Relaxed structures: Ba3SiO

In Ba3SiO, every O atom was replaced by S or Se. Each began in the structure of Ba3SiO, and the atoms and the lattice relaxed within its symmetry.

Ba3SiO (Imma), relaxed in r2SCAN (VASP):
{"group": "Imma", "cell": {"a": 7.559, "b": 10.771, "c": 7.57}, "sites": [["Ba", "4e", 0, 0.25, 0.0795], ["Ba", "8g", 0.25, 0.0413, 0.75], ["O", "4a", 0, 0, 0], ["Si", "4e", 0, 0.25, 0.5111]]}

Ba3SiO (Imma), relaxed in SG4 (VASP):
{"group": "Imma", "cell": {"a": 7.454, "b": 10.603, "c": 7.462}, "sites": [["Ba", "4e", 0, 0.25, 0.0788], ["Ba", "8g", 0.25, 0.0407, 0.75], ["O", "4a", 0, 0, 0], ["Si", "4e", 0, 0.25, 0.5117]]}

Ba3SiO (Imma), relaxed in HSE06 (VASP):
{"group": "Imma", "cell": {"a": 7.548, "b": 10.767, "c": 7.549}, "sites": [["Ba", "4e", 0, 0.25, 0.0796], ["Ba", "8g", 0.25, 0.0416, 0.75], ["O", "4a", 0, 0, 0], ["Si", "4e", 0, 0.25, 0.5114]]}

Ba3SiO (Imma), relaxed in LDA (SIESTA):
{"group": "Imma", "cell": {"a": 7.416, "b": 10.532, "c": 7.435}, "sites": [["Ba", "4e", 0, 0.25, 0.0783], ["Ba", "8g", 0.25, 0.0403, 0.75], ["O", "4a", 0, 0, 0], ["Si", "4e", 0, 0.25, 0.5121]]}

Ba3SiS (Imma), relaxed in PBEsol (VASP):
{"group": "Imma", "cell": {"a": 8.154, "b": 11.86, "c": 7.991}, "sites": [["Ba", "4e", 0, 0.25, 0.8641], ["Ba", "8g", 0.25, 0.0783, 0.25], ["S", "4a", 0, 0, 0], ["Si", "4e", 0, 0.25, 0.4655]]}

Ba3SiS (Imma), relaxed in SG4 (VASP):
{"group": "Imma", "cell": {"a": 8.154, "b": 11.849, "c": 7.987}, "sites": [["Ba", "4e", 0, 0.25, 0.865], ["Ba", "8g", 0.25, 0.0775, 0.25], ["S", "4a", 0, 0, 0], ["Si", "4e", 0, 0.25, 0.4653]]}

Ba3SiS (Imma), relaxed in HSE06 (VASP):
{"group": "Imma", "cell": {"a": 8.267, "b": 12.113, "c": 8.049}, "sites": [["Ba", "4e", 0, 0.25, 0.8624], ["Ba", "8g", 0.25, 0.0792, 0.25], ["S", "4a", 0, 0, 0], ["Si", "4e", 0, 0.25, 0.4632]]}

Ba3SiS (Imma), relaxed in LDA (SIESTA):
{"group": "Imma", "cell": {"a": 8.084, "b": 11.716, "c": 7.974}, "sites": [["Ba", "4e", 0, 0.25, 0.8645], ["Ba", "8g", 0.25, 0.0776, 0.25], ["S", "4a", 0, 0, 0], ["Si", "4e", 0, 0.25, 0.4664]]}

Ba3SiSe (Imma), relaxed in PBEsol (VASP):
{"group": "Imma", "cell": {"a": 8.365, "b": 12.327, "c": 8.06}, "sites": [["Ba", "4e", 0, 0.25, 0.8515], ["Ba", "8g", 0.25, 0.0877, 0.25], ["Se", "4a", 0, 0, 0], ["Si", "4e", 0, 0.25, 0.4575]]}

Ba3SiSe (Imma), relaxed in SG4 (VASP):
{"group": "Imma", "cell": {"a": 8.372, "b": 12.315, "c": 8.054}, "sites": [["Ba", "4e", 0, 0.25, 0.8521], ["Ba", "8g", 0.25, 0.0869, 0.25], ["Se", "4a", 0, 0, 0], ["Si", "4e", 0, 0.25, 0.4569]]}

Ba3SiSe (Imma), relaxed in HSE06 (VASP):
{"group": "Imma", "cell": {"a": 8.476, "b": 12.63, "c": 8.107}, "sites": [["Ba", "4e", 0, 0.25, 0.8492], ["Ba", "8g", 0.25, 0.0888, 0.25], ["Se", "4a", 0, 0, 0], ["Si", "4e", 0, 0.25, 0.4545]]}

Ba3SiSe (Imma), relaxed in LDA (SIESTA):
{"group": "Imma", "cell": {"a": 8.273, "b": 12.159, "c": 8.051}, "sites": [["Ba", "4e", 0, 0.25, 0.8526], ["Ba", "8g", 0.25, 0.0871, 0.25], ["Se", "4a", 0, 0, 0], ["Si", "4e", 0, 0.25, 0.4597]]}
